Relaxed surfaces of ErTaZr2Ru4 (P4/mmm)

Miller indices refer to the conventional cell with roughly a = 4.6 Å, c = 6.5 Å. A slab's termination, or an adsorbate's site, needn't be the most stable one. Unless it was free, the lattice is the bulk crystal's, which may come from another functional.

A (100) slab (3 Er, 12 Ru, 3 Ta and 6 Zr atoms), relaxed in r2SCAN with the first 8 atoms held:
24
Lattice="4.5869 0 0 0 6.5324 0 0 0 26.7473" pbc="T T F"
Er 0 0 12.227
Ru 2.293 1.716 12.227
Zr 0 3.266 12.227
Ru 2.293 4.817 12.227
Zr 2.293 0 14.52
Ru 0 1.716 14.52
Ta 2.293 3.266 14.52
Ru 0 4.817 14.52
Er 0 0 7.386
Zr 0 3.266 7.666
Ru 2.293 1.734 7.897
Ru 2.293 4.799 7.897
Zr 2.293 0 9.862
Ru 0 1.71 9.933
Ta 2.293 3.266 9.926
Ru 0 4.823 9.933
Ru 2.293 1.7 16.817
Zr 0 3.266 16.824
Ru 2.293 4.832 16.817
Er 0 0 16.865
Ru 0 1.749 18.99
Ta 2.293 3.266 18.998
Ru 0 4.783 18.99
Zr 2.293 0 19.253

A (001) slab (4 Er, 16 Ru, 4 Ta and 8 Zr atoms), relaxed in r2SCAN:
32
Lattice="4.5869 0 0 0 9.1738 0 0 0 28.3447" pbc="T T F"
Er 0 0.164 7.708
Zr 2.293 6.734 7.894
Ru 0 6.953 9.336
Ru 2.293 9.03 9.367
Ru 0 2.252 9.52
Ru 2.293 4.737 9.483
Ta 2.293 2.279 10.785
Zr 0 4.591 10.811
Zr 0 0.007 10.928
Ta 2.293 6.864 10.975
Ru 2.293 0.011 12.483
Ru 0 2.29 12.488
Ru 2.293 4.561 12.478
Ru 0 6.871 12.47
Zr 2.293 2.291 14.097
Er 0 4.581 14.137
Zr 2.293 6.878 14.247
Er 0 9.168 14.208
Ru 0 2.284 15.875
Ru 2.293 4.598 15.861
Ru 0 6.877 15.856
Ru 2.293 9.148 15.866
Ta 2.293 2.277 17.369
Zr 0 4.594 17.416
Zr 0 0.004 17.533
Ta 2.293 6.866 17.559
Ru 0 6.839 18.825
Ru 2.293 0.15 18.861
Ru 0 2.366 19.009
Ru 2.293 4.443 18.978
Zr 2.293 2.148 20.45
Er 0 4.751 20.636

A (112) slab (5 Er, 20 Ru, 5 Ta and 10 Zr atoms), relaxed in r2SCAN:
40
Lattice="6.4869 0 0 0 9.2061 0 0 0 24.6024" pbc="T T F"
Er 0 4.648 7.403
Zr 3.243 0.024 7.591
Ta 0 0.028 7.836
Ru 1.548 2.117 7.827
Ru 4.939 2.117 7.827
Zr 3.243 4.678 7.755
Ru 1.661 7.007 7.93
Ru 4.826 7.007 7.93
Zr 0 2.402 9.948
Er 3.243 2.337 9.991
Ru 1.624 4.699 10.032
Ru 4.863 4.699 10.032
Zr 0 6.9 9.984
Ta 3.243 6.976 9.972
Ru 1.643 9.193 9.985
Ru 4.844 9.193 9.985
Ru 1.613 6.885 12.245
Ru 4.874 6.885 12.245
Er 0 0.064 12.301
Zr 3.243 0.064 12.301
Ta 0 4.667 12.301
Zr 3.243 4.667 12.301
Ru 1.613 2.449 12.357
Ru 4.874 2.449 12.357
Ru 1.643 0.142 14.617
Ru 4.844 0.142 14.617
Zr 0 2.435 14.619
Ta 3.243 2.358 14.631
Ru 1.624 4.635 14.571
Ru 4.863 4.635 14.571
Er 3.243 6.997 14.612
Zr 0 6.932 14.654
Ru 1.661 2.328 16.672
Ru 4.826 2.328 16.672
Ta 0 0.1 16.766
Zr 3.243 4.657 16.848
Ru 1.548 7.218 16.775
Ru 4.939 7.218 16.775
Zr 3.243 0.105 17.012
Er 0 4.687 17.199

A (312) slab (8 Er, 32 Ru, 8 Ta and 16 Zr atoms), relaxed in r2SCAN:
64
Lattice="9.2061 0 0 0.0644 11.2617 0 0 0 24.6267" pbc="T T F"
Er 4.612 7.508 7.529
Zr 4.702 1.844 7.751
Zr 9.054 1.775 7.768
Ru 9.186 5.006 7.861
Ta 9.217 7.444 7.943
Ru 8.97 10.431 7.933
Ru 4.646 4.605 8.038
Ru 4.947 10.451 7.954
Er 2.346 11.114 8.705
Zr 2.33 5.531 8.896
Zr 6.892 5.581 8.917
Ru 2.343 2.707 9.002
Ru 7.016 8.357 8.956
Ru 6.877 2.639 9.064
Ru 2.246 8.249 9.111
Ta 6.954 11.231 9.075
Ru 4.595 1.002 10.294
Ta 4.598 3.744 10.325
Er 9.21 3.764 10.328
Ru 0.069 6.6 10.347
Ru 4.546 6.551 10.321
Zr 4.62 9.362 10.266
Ru 9.187 0.9 10.36
Zr 9.245 9.417 10.357
Zr 2.29 1.81 11.54
Ru 2.369 4.736 11.601
Ta 2.316 7.456 11.594
Er 6.915 7.487 11.638
Ru 2.28 10.258 11.648
Zr 6.89 1.86 11.681
Ru 6.834 4.634 11.664
Ru 7.012 10.369 11.656
Zr 4.601 5.6 12.946
Ta 9.175 0.003 13.033
Ru 9.122 2.724 13.026
Ru 4.657 2.826 12.962
Ru 4.544 8.352 12.97
Ru 0.07 8.464 12.979
Er 4.641 11.234 12.989
Zr 9.202 5.65 13.087
Ru 2.217 0.86 14.28
Ru 6.945 0.909 14.305
Er 2.281 3.696 14.299
Ta 6.894 3.716 14.302
Ru 6.896 6.458 14.333
Ru 2.304 6.56 14.267
Zr 2.311 9.305 14.27
Zr 6.936 9.36 14.361
Ru 0.104 10.473 15.516
Ru 4.614 4.821 15.563
Ru 9.148 4.753 15.624
Ta 4.602 7.49 15.552
Zr 4.599 1.879 15.709
Zr 9.161 1.929 15.731
Ru 4.54 10.365 15.671
Er 9.21 7.608 15.922
Ru 6.845 2.854 16.589
Ta 2.275 0.016 16.684
Ru 2.586 8.291 16.694
Ru 6.609 8.271 16.672
Ru 2.306 2.454 16.766
Zr 6.79 5.615 16.876
Zr 2.437 5.685 16.859
Er 6.944 11.214 17.098

A (101) slab (3 Er, 12 Ru, 3 Ta and 6 Zr atoms), relaxed in r2SCAN with the first 10 atoms held:
24
Lattice="4.5869 0 0 0 7.982 0 0 0 26.4466" pbc="T T F"
Ru 2.293 1.306 11.299
Ru 0 5.432 11.394
Er 0 2.71 12.285
Ta 2.293 6.701 12.285
Ru 0 7.97 13.176
Ru 2.293 4.114 13.271
Zr 2.293 1.392 14.162
Zr 0 5.383 14.162
Ru 0 2.796 15.148
Ru 2.293 6.652 15.053
Ru 0 0.406 7.964
Er 0 5.311 8.374
Ta 2.293 1.337 8.739
Ru 0 2.72 9.527
Ru 2.293 6.684 9.606
Zr 2.293 4.053 10.308
Zr 0 0.008 10.41
Ta 2.293 4.057 16.002
Er 0 0.062 16.117
Ru 2.293 1.451 16.891
Ru 0 5.339 16.915
Zr 0 2.726 17.874
Zr 2.293 6.691 17.888
Ru 2.293 4.185 18.376

A (113) slab (12 Er, 48 Ru, 12 Ta and 24 Zr atoms), relaxed in r2SCAN:
96
Lattice="6.4869 0 0 0 23.4393 0 0 0 26.1271" pbc="T T F"
Er 0 0.256 7.554
Zr 3.243 0.453 7.783
Ru 1.624 2.35 8.407
Ru 4.863 2.35 8.407
Ru 1.609 14.219 8.354
Ru 4.878 14.219 8.354
Zr 3.243 4.579 8.502
Zr 0 16.272 8.479
Ta 0 4.541 8.746
Ta 3.243 16.229 8.706
Er 0 9.04 9.135
Ru 1.671 18.312 9.115
Ru 4.816 18.312 9.115
Er 3.243 20.693 9.13
Ru 1.559 6.569 9.155
Ru 4.927 6.569 9.155
Zr 3.243 8.985 9.462
Zr 0 20.674 9.458
Ru 1.609 23.029 9.903
Ru 4.878 23.029 9.903
Ru 1.663 11.186 10.038
Ru 4.824 11.186 10.038
Zr 3.243 13.421 10.221
Ta 0 13.473 10.227
Zr 0 1.807 10.438
Ta 3.243 1.918 10.463
Ru 1.6 15.735 10.769
Ru 4.887 15.735 10.769
Ru 1.642 4.052 10.851
Ru 4.845 4.052 10.851
Zr 3.243 18.105 11.234
Zr 0 6.426 11.301
Er 3.243 6.35 11.331
Er 0 18.05 11.283
Ru 1.608 20.401 11.736
Ru 4.879 20.401 11.736
Ru 1.627 8.646 11.758
Ru 4.86 8.646 11.758
Zr 0 10.8 12.079
Ta 3.243 10.82 12.093
Ta 0 22.534 12.143
Zr 3.243 22.538 12.073
Ru 1.619 13.035 12.482
Ru 4.868 13.035 12.482
Ru 1.616 1.31 12.56
Ru 4.871 1.31 12.56
Zr 0 15.293 12.963
Er 3.243 15.316 12.99
Er 0 3.686 13.137
Zr 3.243 3.709 13.164
Ru 1.624 5.967 13.645
Ru 4.863 5.967 13.645
Ru 1.627 17.692 13.567
Ru 4.86 17.692 13.567
Ta 0 8.182 14.034
Zr 3.243 8.202 14.048
Ta 3.243 19.907 13.984
Zr 0 19.903 14.054
Ru 1.616 10.356 14.37
Ru 4.87 10.356 14.37
Ru 1.635 22.04 14.391
Ru 4.852 22.04 14.391
Er 3.243 0.952 14.844
Zr 3.243 12.576 14.826
Er 0 12.652 14.796
Zr 0 0.897 14.893
Ru 1.601 14.95 15.276
Ru 4.886 14.95 15.276
Ru 1.644 3.266 15.358
Ru 4.843 3.266 15.358
Ta 0 17.084 15.664
Zr 3.243 17.195 15.689
Ta 3.243 5.529 15.901
Zr 0 5.581 15.906
Ru 1.58 7.816 16.089
Ru 4.907 7.816 16.089
Ru 1.634 19.412 16.224
Ru 4.852 19.412 16.224
Zr 0 10.017 16.665
Zr 3.243 21.768 16.669
Ru 1.573 0.689 17.012
Ru 4.914 0.689 17.012
Er 3.243 9.962 16.992
Ru 1.684 12.432 16.972
Ru 4.803 12.432 16.972
Er 0 21.749 16.997
Ta 0 2.772 17.421
Ta 3.243 14.461 17.381
Zr 3.243 2.73 17.648
Zr 0 14.423 17.625
Ru 1.619 16.651 17.72
Ru 4.867 16.651 17.72
Ru 1.635 4.782 17.773
Ru 4.852 4.782 17.773
Zr 0 18.549 18.344
Er 3.243 18.746 18.573

A (110) slab (4 Er, 16 Ru, 4 Ta and 8 Zr atoms), relaxed in r2SCAN:
32
Lattice="6.4869 0 0 0 6.5324 0 0 0 28.2537" pbc="T T F"
Ru 5.1 1.831 7.976
Ru 1.386 4.701 7.976
Er 3.243 0 9.048
Zr 0 0 9.223
Zr 3.243 3.266 9.219
Ta 0 3.266 9.373
Ru 1.637 1.709 10.859
Ru 4.816 1.698 10.917
Ru 1.671 4.835 10.917
Ru 4.85 4.824 10.859
Er 0 0 12.505
Zr 3.243 0 12.452
Zr 0 3.266 12.536
Ta 3.243 3.266 12.491
Ru 1.633 1.712 14.118
Ru 4.876 1.712 14.136
Ru 1.611 4.821 14.136
Ru 4.854 4.821 14.118
Er 3.243 0 15.749
Zr 3.243 3.266 15.717
Zr 0 0 15.802
Ta 0 3.266 15.763
Ru 1.572 1.698 17.337
Ru 4.915 4.835 17.337
Ru 4.881 1.709 17.395
Ru 1.606 4.824 17.395
Ta 3.243 3.266 18.881
Zr 3.243 0 19.031
Zr 0 3.266 19.035
Er 0 0 19.206
Ru 1.857 1.831 20.277
Ru 4.63 4.701 20.277

A (201) slab (10 Er, 40 Ru, 10 Ta and 20 Zr atoms), relaxed in r2SCAN:
80
Lattice="9.1738 0 0 0 13.8466 0 0 0 26.0998" pbc="T T F"
Zr 0.015 2.913 7.862
Ta 2.279 10.114 7.936
Ru 4.229 11.517 8.332
Er 0.044 6.229 8.447
Ru 0.345 11.538 8.353
Ru 2.136 4.347 8.465
Ru 7.058 4.351 8.462
Er 4.557 6.164 8.521
Zr 2.295 13.232 8.619
Zr 6.868 13.226 8.812
Ru 4.629 0.876 9.448
Ru 9.137 0.913 9.402
Ru 2.305 7.917 9.361
Ru 6.867 7.684 9.514
Zr 4.687 9.27 9.694
Zr 9.07 9.276 9.719
Ta 6.812 2.337 9.848
Ta 2.37 2.324 9.877
Ru 4.582 3.791 10.279
Ru 0.013 3.813 10.375
Ru 2.288 10.736 10.397
Ru 6.879 10.805 10.372
Zr 2.268 5.425 10.796
Zr 6.906 5.403 10.811
Er 4.544 12.342 10.891
Er 0.037 12.358 10.895
Ru 0.038 7.008 11.399
Ru 4.547 7.003 11.381
Ru 2.289 0.086 11.5
Ru 6.884 0.058 11.456
Ta 2.298 8.491 11.884
Ta 6.873 8.457 11.913
Zr 4.6 1.55 12.023
Zr 9.165 1.577 12.032
Ru 0.005 9.933 12.43
Ru 4.579 9.923 12.421
Ru 2.29 3.005 12.513
Ru 6.885 2.998 12.501
Er 4.586 4.635 13.011
Zr 6.879 11.551 12.992
Er -0.001 4.653 13.088
Zr 2.292 11.584 13.108
Ru 2.298 6.29 13.599
Ru 6.877 6.283 13.586
Ru 4.592 13.201 13.67
Ru 9.166 13.212 13.678
Zr 0.013 7.738 14.076
Zr 4.578 7.711 14.068
Ta 2.286 0.831 14.187
Ta 6.885 0.797 14.216
Ru 2.298 9.231 14.643
Ru 6.876 9.202 14.6
Ru 4.625 2.28 14.701
Ru 9.134 2.285 14.718
Er 4.624 10.777 15.205
Er 9.131 10.792 15.208
Zr 2.319 3.885 15.289
Zr 6.855 3.863 15.304
Ru 4.6 5.475 15.725
Ru 2.292 12.329 15.728
Ru 6.875 12.398 15.703
Ru 9.169 5.497 15.821
Ta 6.957 6.964 16.223
Ta 2.225 6.951 16.252
Zr 0.101 0.018 16.406
Zr 4.483 0.012 16.381
Ru 2.28 1.604 16.586
Ru 6.892 1.371 16.739
Ru 0.042 8.412 16.652
Ru 4.55 8.375 16.698
Zr 2.281 9.908 17.288
Zr 6.882 9.903 17.481
Er 9.143 3.124 17.579
Ru 2.471 4.937 17.637
Ru 6.723 4.942 17.635
Er 4.631 3.059 17.653
Ru 4.932 11.596 17.747
Ru 8.816 11.618 17.768
Zr 4.602 6.375 18.238
Ta 6.866 13.02 18.164

A (102) slab (4 Er, 16 Ru, 4 Ta and 8 Zr atoms), relaxed in r2SCAN with the first 16 atoms held:
32
Lattice="4.5869 0 0 0 11.2619 0 0 0 24.7268" pbc="T T F"
Ru 0 8.451 10.301
Er 0 0.053 10.368
Ru 0 2.916 10.435
Zr 0 5.684 10.368
Ru 2.293 6.583 11.631
Ta 2.293 3.815 11.698
Zr 2.293 9.446 11.698
Ru 2.293 1.048 11.766
Zr 0 1.947 13.029
Ru 0 4.715 12.961
Er 0 7.578 13.029
Ru 0 10.442 13.096
Ru 2.293 2.846 14.291
Ta 2.293 0.079 14.359
Zr 2.293 5.71 14.359
Ru 2.293 8.573 14.426
Er 0 3.813 7.6
Zr 0 9.291 7.771
Ru 0 1.134 7.965
Ru 0 6.746 8.01
Zr 2.293 1.897 8.976
Ta 2.293 7.483 9.03
Ru 2.293 10.099 9.026
Ru 2.293 4.682 9.185
Ru 0 1.107 15.603
Er 0 3.969 15.83
Ru 0 6.882 15.788
Zr 0 9.598 15.807
Ru 2.293 10.399 16.715
Ru 2.293 5.201 16.787
Ta 2.293 7.705 16.802
Zr 2.293 1.89 16.871

A (102) slab (8 Er, 32 Ru, 8 Ta and 16 Zr atoms), relaxed in r2SCAN:
64
Lattice="9.1738 0 0 0 11.2619 0 0 0 26.0571" pbc="T T F"
Zr 2.293 5.716 7.889
Ru 2.293 3.145 7.977
Ta 2.293 0 8.055
Ru 2.293 8.673 8.094
Er 4.765 3.804 8.793
Er 8.996 3.804 8.793
Zr 4.69 9.375 8.968
Zr 9.07 9.375 8.968
Ru 0.213 0.837 9.109
Ru 4.374 0.837 9.109
Ru 0.099 6.68 9.268
Ru 4.488 6.68 9.268
Zr 6.88 1.845 10.33
Ta 6.88 7.472 10.327
Zr 2.293 2.042 10.365
Ru 2.293 4.781 10.439
Ta 2.293 7.603 10.423
Ru 6.88 10.153 10.36
Ru 2.293 10.312 10.414
Ru 6.88 4.705 10.5
Ru 4.591 8.473 11.644
Ru 9.169 8.473 11.644
Er 0.009 0.053 11.704
Er 4.578 0.053 11.704
Ru 4.617 2.934 11.739
Ru 9.143 2.934 11.739
Zr 0.012 5.65 11.667
Zr 4.575 5.65 11.667
Ru 6.88 6.578 12.934
Ta 6.88 3.809 12.98
Ru 2.293 6.554 13.001
Zr 6.88 9.428 12.961
Ru 2.293 1.053 13.123
Ru 6.88 1.076 13.056
Ta 2.293 3.821 13.077
Zr 2.293 9.465 13.096
Ru 0.03 4.697 14.318
Ru 4.557 4.697 14.318
Zr 4.599 1.981 14.39
Zr 9.162 1.981 14.39
Er 4.596 7.578 14.353
Er 9.165 7.578 14.353
Ru 0.005 10.419 14.413
Ru 4.582 10.419 14.413
Ta 6.88 0.028 15.634
Ru 6.88 2.849 15.618
Ru 2.293 2.926 15.557
Ru 6.88 8.581 15.643
Ta 2.293 0.159 15.73
Zr 6.88 5.589 15.693
Zr 2.293 5.785 15.728
Ru 2.293 8.739 15.697
Ru 4.686 0.951 16.789
Ru 9.075 0.951 16.789
Ru 4.8 6.794 16.948
Ru 8.961 6.794 16.948
Zr 0.103 9.518 17.089
Zr 4.483 9.518 17.089
Er 0.178 3.827 17.264
Er 4.409 3.827 17.264
Ta 6.88 7.631 18.002
Ru 6.88 10.219 17.963
Ru 6.88 4.485 18.081
Zr 6.88 1.915 18.168
